Relaxed structures from a DFT study of SiClN(C(CH3)(NCH3))(CH3) adsorbed on Co/Si-terminated CoSi(100)

They can include metastable forms and reference structures, such as a clean host or a free molecule. Learned potentials proposed many of the starting structures, and made any amorphous part.

A slab (C4ClCo48H9N2Si49), relaxed in rev-vdW-DF2 with the first 48 atoms held:
113
Lattice="12.4992 0 0 -3.1248 9.3744 0 0 0 25" pbc="T T F"
Co 0 2.219 6
Co 6.25 2.219 6
Co 3.125 5.344 6
Co 9.374 5.344 6
Co 0 8.469 6
Co 6.25 8.469 6
Si 0.983 0 6.055
Si 7.232 0 6.055
Si 4.107 3.125 6.055
Si 10.357 3.125 6.055
Si 0.983 6.25 6.055
Si 7.232 6.25 6.055
Si 4.687 0.58 6.874
Si 10.937 0.58 6.874
Co 2.468 1.562 6.929
Co 8.718 1.562 6.929
Si 1.562 3.704 6.874
Si 7.812 3.704 6.874
Co -0.657 4.687 6.929
Co 5.593 4.687 6.929
Si -1.562 6.829 6.874
Si 4.687 6.829 6.874
Co 2.468 7.812 6.929
Co 8.718 7.812 6.929
Co 4.687 2.468 8.21
Co 10.937 2.468 8.21
Co 1.562 5.593 8.21
Co 7.812 5.593 8.21
Co -1.562 8.718 8.21
Co 4.687 8.718 8.21
Si 0.58 1.562 8.264
Si 6.829 1.562 8.264
Si 3.704 4.687 8.264
Si 9.954 4.687 8.264
Si 0.58 7.812 8.264
Si 6.829 7.812 8.264
Co 5.344 0 9.139
Co 11.594 0 9.139
Si 3.125 0.983 9.084
Si 9.374 0.983 9.084
Co 2.219 3.125 9.139
Co 8.469 3.125 9.139
Si 0 4.107 9.084
Si 6.25 4.107 9.084
Co -0.906 6.25 9.139
Co 5.344 6.25 9.139
Si 3.125 7.232 9.084
Si 9.374 7.232 9.084
Co 0.007 2.208 10.422
Co 6.242 2.207 10.438
Co 9.382 5.338 10.425
Co 3.137 5.355 10.419
Co 0.016 8.483 10.431
Co 6.271 8.467 10.42
Si 0.985 0.003 10.501
Si 7.235 0.004 10.483
Si 4.098 3.103 10.526
Si 10.355 3.119 10.495
Si 7.234 6.246 10.495
Si 0.981 6.266 10.474
Si 4.72 0.577 11.334
Si 10.944 0.57 11.306
Co 8.731 1.532 11.307
Si 1.548 3.712 11.262
Si 7.812 3.686 11.303
Co 5.597 4.633 11.327
Co -0.652 4.665 11.304
Si -1.56 6.815 11.302
Si 4.715 6.822 11.283
Co 2.478 7.816 11.33
Co 8.74 7.787 11.312
Co 2.494 1.543 11.354
Co 10.984 2.491 12.617
Co 1.579 5.624 12.575
Co 7.855 5.606 12.609
Co -1.519 8.721 12.624
Co 4.753 8.725 12.585
Co 4.699 2.438 12.774
Si 3.702 4.737 12.777
Si 0.613 7.767 12.826
Si 6.863 1.511 12.853
Si 0.614 1.56 12.851
Si 9.979 4.665 12.85
Si 6.87 7.793 12.857
Co 2.198 3.141 13.396
Co 8.452 3.062 13.406
Co -0.922 6.194 13.42
Co 5.342 6.189 13.389
Si 3.236 7.156 13.434
Co 8.467 9.326 13.407
Si 3.179 0.781 13.52
Si 9.473 0.945 13.474
Si 0.089 4.089 13.479
Si 6.35 4.055 13.481
Si 9.46 7.19 13.477
Co 2.261 9.246 13.537
Si 3.743 2.826 14.855
N 3.251 0.943 15.498
H 4.32 9.074 15.51
N 2.246 9.357 15.475
H 1.224 1.472 15.588
C 4.328 0.322 16.175
C 1.948 0.925 16.204
C 3.472 8.979 16.197
H -1.527 9.263 16.324
H 3.424 7.928 16.528
Cl 4.709 3.541 16.604
H 6.775 0.26 17.061
H 2.015 1.423 17.181
C 4.215 0.159 17.662
H 0.192 8.948 17.909
H 1.954 9.011 18.078
H 4.12 1.138 18.157

A slab (C4ClCo48H9N2Si49), relaxed in rev-vdW-DF2 with the first 48 atoms held:
113
Lattice="12.4992 0 0 -3.1248 9.3744 0 0 0 25" pbc="T T F"
Co 0 2.219 6
Co 6.25 2.219 6
Co 3.125 5.344 6
Co 9.374 5.344 6
Co 0 8.469 6
Co 6.25 8.469 6
Si 0.983 0 6.055
Si 7.232 0 6.055
Si 4.107 3.125 6.055
Si 10.357 3.125 6.055
Si 0.983 6.25 6.055
Si 7.232 6.25 6.055
Si 4.687 0.58 6.874
Si 10.937 0.58 6.874
Co 2.468 1.562 6.929
Co 8.718 1.562 6.929
Si 1.562 3.704 6.874
Si 7.812 3.704 6.874
Co -0.657 4.687 6.929
Co 5.593 4.687 6.929
Si -1.562 6.829 6.874
Si 4.687 6.829 6.874
Co 2.468 7.812 6.929
Co 8.718 7.812 6.929
Co 4.687 2.468 8.21
Co 10.937 2.468 8.21
Co 1.562 5.593 8.21
Co 7.812 5.593 8.21
Co -1.562 8.718 8.21
Co 4.687 8.718 8.21
Si 0.58 1.562 8.264
Si 6.829 1.562 8.264
Si 3.704 4.687 8.264
Si 9.954 4.687 8.264
Si 0.58 7.812 8.264
Si 6.829 7.812 8.264
Co 5.344 0 9.139
Co 11.594 0 9.139
Si 3.125 0.983 9.084
Si 9.374 0.983 9.084
Co 2.219 3.125 9.139
Co 8.469 3.125 9.139
Si 0 4.107 9.084
Si 6.25 4.107 9.084
Co -0.906 6.25 9.139
Co 5.344 6.25 9.139
Si 3.125 7.232 9.084
Si 9.374 7.232 9.084
Co 0.012 2.225 10.43
Co 6.26 2.208 10.427
Co 3.139 5.335 10.422
Co 9.383 5.34 10.428
Co 0.014 8.476 10.424
Co 6.265 8.467 10.43
Si 0.989 0.015 10.476
Si 4.104 3.115 10.498
Si 10.357 3.124 10.494
Si 0.991 6.25 10.476
Si 7.225 6.247 10.487
Si 4.114 9.371 10.502
Si 4.699 0.564 11.296
Si 10.956 0.57 11.327
Co 8.753 1.523 11.332
Si 1.584 3.706 11.314
Si 7.817 3.667 11.304
Co 5.6 4.644 11.316
Co -0.664 4.703 11.322
Si -1.548 6.828 11.293
Si 4.699 6.811 11.301
Co 2.5 7.776 11.298
Co 8.722 7.819 11.306
Co 2.475 1.548 11.359
Co 4.721 2.46 12.623
Co 10.977 2.485 12.628
Co 1.593 5.624 12.6
Co 7.812 5.568 12.592
Co -1.48 8.711 12.62
Co 4.758 8.73 12.624
Si 0.588 1.579 12.769
Si 3.712 4.647 12.841
Si 9.972 4.64 12.843
Si 0.623 7.791 12.804
Si 6.86 1.537 12.86
Si 6.864 7.8 12.882
Si 9.348 7.079 13.339
Co 8.462 3.048 13.427
Si 0.041 4.111 13.42
Co 5.329 6.182 13.4
Co 2.233 9.306 13.377
Si 9.502 0.934 13.517
Co 2.18 3.047 13.516
Si 6.32 4.035 13.479
Co -0.982 6.231 13.525
Si 3.227 7.18 13.458
Co 8.584 9.278 13.536
Si 3.229 0.934 13.564
Si -2.039 8.865 14.798
N 2.633 0.662 15.455
N 2.109 2.949 15.456
H 2.061 5.035 15.617
H 1.043 8.59 15.653
Cl -1.192 6.938 15.811
C 2.169 1.836 16.123
C 1.767 4.162 16.212
C 3.721 0.022 16.251
H 0.679 4.225 16.383
H 4.496 0.778 16.456
H 2.286 4.191 17.182
H 0.223 8.969 17.191
C 1.771 1.697 17.565
H 1.522 0.653 17.796
H 0.891 2.316 17.782
H 2.579 2.013 18.246

A slab (C4ClCo48H9N2Si49), relaxed in rev-vdW-DF2 with the first 48 atoms held:
113
Lattice="12.4992 0 0 -3.1248 9.3744 0 0 0 25" pbc="T T F"
Co 0 2.219 6
Co 6.25 2.219 6
Co 3.125 5.344 6
Co 9.374 5.344 6
Co 0 8.469 6
Co 6.25 8.469 6
Si 0.983 0 6.055
Si 7.232 0 6.055
Si 4.107 3.125 6.055
Si 10.357 3.125 6.055
Si 0.983 6.25 6.055
Si 7.232 6.25 6.055
Si 4.687 0.58 6.874
Si 10.937 0.58 6.874
Co 2.468 1.562 6.929
Co 8.718 1.562 6.929
Si 1.562 3.704 6.874
Si 7.812 3.704 6.874
Co -0.657 4.687 6.929
Co 5.593 4.687 6.929
Si -1.562 6.829 6.874
Si 4.687 6.829 6.874
Co 2.468 7.812 6.929
Co 8.718 7.812 6.929
Co 4.687 2.468 8.21
Co 10.937 2.468 8.21
Co 1.562 5.593 8.21
Co 7.812 5.593 8.21
Co -1.562 8.718 8.21
Co 4.687 8.718 8.21
Si 0.58 1.562 8.264
Si 6.829 1.562 8.264
Si 3.704 4.687 8.264
Si 9.954 4.687 8.264
Si 0.58 7.812 8.264
Si 6.829 7.812 8.264
Co 5.344 0 9.139
Co 11.594 0 9.139
Si 3.125 0.983 9.084
Si 9.374 0.983 9.084
Co 2.219 3.125 9.139
Co 8.469 3.125 9.139
Si 0 4.107 9.084
Si 6.25 4.107 9.084
Co -0.906 6.25 9.139
Co 5.344 6.25 9.139
Si 3.125 7.232 9.084
Si 9.374 7.232 9.084
Co 0.004 2.214 10.423
Co 6.261 2.228 10.433
Co 3.137 5.345 10.428
Co 9.391 5.336 10.421
Co 0.018 8.471 10.428
Co 6.266 8.471 10.415
Si 7.235 0.023 10.462
Si 4.11 3.135 10.499
Si 10.349 3.116 10.505
Si 0.98 6.249 10.492
Si 7.243 6.25 10.487
Si -2.141 9.373 10.49
Si 4.715 0.569 11.332
Si 10.934 0.567 11.307
Co 2.482 1.54 11.291
Si 1.563 3.687 11.3
Si 7.824 3.706 11.307
Co -0.643 4.654 11.312
Si -1.546 6.815 11.299
Si 4.701 6.795 11.29
Co 2.453 7.824 11.331
Co 8.761 7.784 11.296
Co 8.731 1.527 11.365
Co 5.601 4.687 11.352
Co 4.716 8.658 12.531
Co 4.714 2.465 12.621
Co 10.978 2.481 12.62
Co 1.596 5.584 12.604
Co 7.872 5.629 12.604
Co -1.49 8.744 12.615
Si 0.602 1.554 12.839
Si 6.819 1.588 12.788
Si 6.878 7.802 12.778
Si 3.761 4.645 12.902
Si 9.99 4.673 12.869
Si 0.637 7.809 12.85
Si 3.175 0.969 13.423
Co 2.205 3.078 13.412
Co 8.431 3.109 13.404
Co -0.895 6.208 13.395
Si 3.167 7.085 13.388
Co 8.486 9.307 13.39
Si 0.08 4.057 13.479
Si 6.342 4.112 13.512
Co 5.332 6.226 13.51
Si 9.488 7.194 13.468
Si 9.519 0.972 13.617
Co 2.372 9.202 13.708
Si 4.602 9.236 14.713
H 0.395 7.882 15.573
Cl 5.331 7.329 15.712
N 1.934 9.306 15.653
H 2.962 0.13 16.018
N 7.154 0.731 16.168
C 0.663 8.779 16.15
C 5.856 0.52 16.52
H 9.081 1.406 16.585
C 8.084 1.442 17.043
H 7.805 2.504 17.144
H 0.718 8.49 17.209
C 5.405 0.969 17.882
H 4.318 1.086 17.926
H 8.146 0.983 18.042
H 5.862 1.935 18.128
H 5.714 0.252 18.661

A slab (C4ClCo48H9N2Si49), relaxed in rev-vdW-DF2 with the first 48 atoms held:
113
Lattice="12.4992 0 0 -3.1248 9.3744 0 0 0 25" pbc="T T F"
Co 0 2.219 6
Co 6.25 2.219 6
Co 3.125 5.344 6
Co 9.374 5.344 6
Co 0 8.469 6
Co 6.25 8.469 6
Si 0.983 0 6.055
Si 7.232 0 6.055
Si 4.107 3.125 6.055
Si 10.357 3.125 6.055
Si 0.983 6.25 6.055
Si 7.232 6.25 6.055
Si 4.687 0.58 6.874
Si 10.937 0.58 6.874
Co 2.468 1.562 6.929
Co 8.718 1.562 6.929
Si 1.562 3.704 6.874
Si 7.812 3.704 6.874
Co -0.657 4.687 6.929
Co 5.593 4.687 6.929
Si -1.562 6.829 6.874
Si 4.687 6.829 6.874
Co 2.468 7.812 6.929
Co 8.718 7.812 6.929
Co 4.687 2.468 8.21
Co 10.937 2.468 8.21
Co 1.562 5.593 8.21
Co 7.812 5.593 8.21
Co -1.562 8.718 8.21
Co 4.687 8.718 8.21
Si 0.58 1.562 8.264
Si 6.829 1.562 8.264
Si 3.704 4.687 8.264
Si 9.954 4.687 8.264
Si 0.58 7.812 8.264
Si 6.829 7.812 8.264
Co 5.344 0 9.139
Co 11.594 0 9.139
Si 3.125 0.983 9.084
Si 9.374 0.983 9.084
Co 2.219 3.125 9.139
Co 8.469 3.125 9.139
Si 0 4.107 9.084
Si 6.25 4.107 9.084
Co -0.906 6.25 9.139
Co 5.344 6.25 9.139
Si 3.125 7.232 9.084
Si 9.374 7.232 9.084
Co 0.014 2.216 10.422
Co 6.259 2.212 10.426
Co 3.137 5.339 10.424
Co 9.384 5.347 10.428
Co 0.008 8.477 10.429
Co 6.263 8.467 10.425
Si 0.986 0.004 10.502
Si 4.103 3.116 10.499
Si 10.355 3.122 10.482
Si 0.987 6.252 10.481
Si 7.227 6.253 10.494
Si 4.112 9.373 10.503
Si 4.697 0.569 11.296
Si 10.947 0.57 11.313
Co 8.747 1.527 11.327
Si 1.582 3.707 11.311
Si 7.817 3.676 11.305
Co 5.601 4.648 11.314
Co -0.653 4.675 11.283
Si -1.552 6.825 11.292
Si 4.699 6.817 11.301
Co 2.493 7.781 11.303
Co 8.73 7.815 11.327
Co 2.472 1.543 11.367
Co 4.725 2.468 12.623
Co 10.979 2.493 12.602
Co 1.593 5.627 12.602
Co 7.821 5.58 12.597
Co 4.763 8.734 12.621
Co -1.482 8.701 12.675
Si 0.588 1.603 12.775
Si 3.716 4.658 12.828
Si 9.982 4.656 12.841
Si 0.63 7.802 12.837
Si 6.867 1.548 12.863
Si 6.88 7.808 12.894
Co 8.471 3.057 13.421
Si 0.042 4.113 13.411
Co -0.954 6.229 13.426
Co 5.333 6.191 13.396
Si 9.378 7.089 13.405
Co 2.239 9.322 13.375
Si 9.507 0.949 13.516
Co 2.192 3.057 13.508
Si 6.327 4.048 13.48
Si 3.23 7.194 13.461
Co 8.564 9.332 13.514
Si 3.225 0.941 13.572
Si -2.169 8.996 14.844
N 2.181 2.998 15.448
N 2.561 0.686 15.455
H 2.25 5.086 15.561
H 0.644 8.338 15.685
C 2.222 1.897 16.136
C 1.943 4.244 16.191
C 0.446 9.274 16.223
H 4.503 0.485 16.278
H 0.869 4.366 16.414
Cl -2.155 7.669 16.548
H 2.513 4.267 17.131
H 0.092 9.026 17.229
C 1.9 1.811 17.601
H 1.561 0.801 17.861
H 1.103 2.519 17.86
H 2.776 2.05 18.226

A slab (C4ClCo48H9N2Si49), relaxed in rev-vdW-DF2 with the first 48 atoms held:
113
Lattice="12.4992 0 0 -3.1248 9.3744 0 0 0 25" pbc="T T F"
Co 0 2.219 6
Co 6.25 2.219 6
Co 3.125 5.344 6
Co 9.374 5.344 6
Co 0 8.469 6
Co 6.25 8.469 6
Si 0.983 0 6.055
Si 7.232 0 6.055
Si 4.107 3.125 6.055
Si 10.357 3.125 6.055
Si 0.983 6.25 6.055
Si 7.232 6.25 6.055
Si 4.687 0.58 6.874
Si 10.937 0.58 6.874
Co 2.468 1.562 6.929
Co 8.718 1.562 6.929
Si 1.562 3.704 6.874
Si 7.812 3.704 6.874
Co -0.657 4.687 6.929
Co 5.593 4.687 6.929
Si -1.562 6.829 6.874
Si 4.687 6.829 6.874
Co 2.468 7.812 6.929
Co 8.718 7.812 6.929
Co 4.687 2.468 8.21
Co 10.937 2.468 8.21
Co 1.562 5.593 8.21
Co 7.812 5.593 8.21
Co -1.562 8.718 8.21
Co 4.687 8.718 8.21
Si 0.58 1.562 8.264
Si 6.829 1.562 8.264
Si 3.704 4.687 8.264
Si 9.954 4.687 8.264
Si 0.58 7.812 8.264
Si 6.829 7.812 8.264
Co 5.344 0 9.139
Co 11.594 0 9.139
Si 3.125 0.983 9.084
Si 9.374 0.983 9.084
Co 2.219 3.125 9.139
Co 8.469 3.125 9.139
Si 0 4.107 9.084
Si 6.25 4.107 9.084
Co -0.906 6.25 9.139
Co 5.344 6.25 9.139
Si 3.125 7.232 9.084
Si 9.374 7.232 9.084
Co 0.018 2.223 10.423
Co 6.266 2.21 10.421
Co 3.126 5.333 10.421
Co 9.388 5.341 10.424
Co 0.001 8.472 10.436
Co 6.26 8.462 10.428
Si 0.982 0.005 10.508
Si 4.12 3.1 10.467
Si 10.374 3.12 10.491
Si 0.97 6.255 10.49
Si 7.238 6.261 10.481
Si 4.107 9.372 10.491
Si 4.672 0.564 11.313
Si 10.947 0.562 11.309
Co 8.746 1.529 11.31
Si 1.573 3.698 11.293
Si 7.829 3.687 11.285
Co 5.646 4.663 11.29
Si -1.548 6.826 11.335
Si 4.702 6.814 11.318
Co 2.459 7.789 11.293
Co 8.727 7.787 11.318
Co 2.462 1.571 11.36
Co -0.62 4.673 11.371
Co 4.729 2.47 12.595
Co 11.003 2.481 12.616
Si 3.772 4.608 12.618
Co 7.843 5.618 12.604
Co -1.536 8.746 12.636
Co 4.722 8.726 12.61
Si 9.939 4.676 12.715
Co 1.617 5.59 12.656
Si 0.633 1.538 12.926
Si 6.867 1.529 12.854
Si 0.57 7.8 12.874
Si 6.827 7.757 12.887
Co 8.478 3.066 13.386
Si 6.38 4.014 13.439
Si 3.16 7.25 13.408
Co 2.178 9.339 13.415
Co 8.443 9.319 13.422
Si 9.464 0.93 13.466
Si 3.201 0.988 13.546
Co 2.244 3.154 13.513
Si 0.078 3.985 13.541
Co 5.288 6.097 13.477
Co -0.958 6.178 13.532
Si 9.437 7.205 13.481
Si 2.3 4.959 14.81
N -0.676 4.776 15.089
H 10.533 3.128 15.294
Cl 4.307 5.436 15.722
C 10.727 4.079 15.805
H 9.793 4.66 15.816
C -0.131 5.851 15.766
N 1.229 5.925 15.927
H 1.449 8.034 16.098
H -2.061 6.561 16.404
C 1.728 7.111 16.639
H -0.755 7.724 16.631
C -1.009 6.658 16.687
H 2.817 7.07 16.704
H 11.052 3.87 16.837
H -0.887 6.333 17.737
H 1.322 7.149 17.66
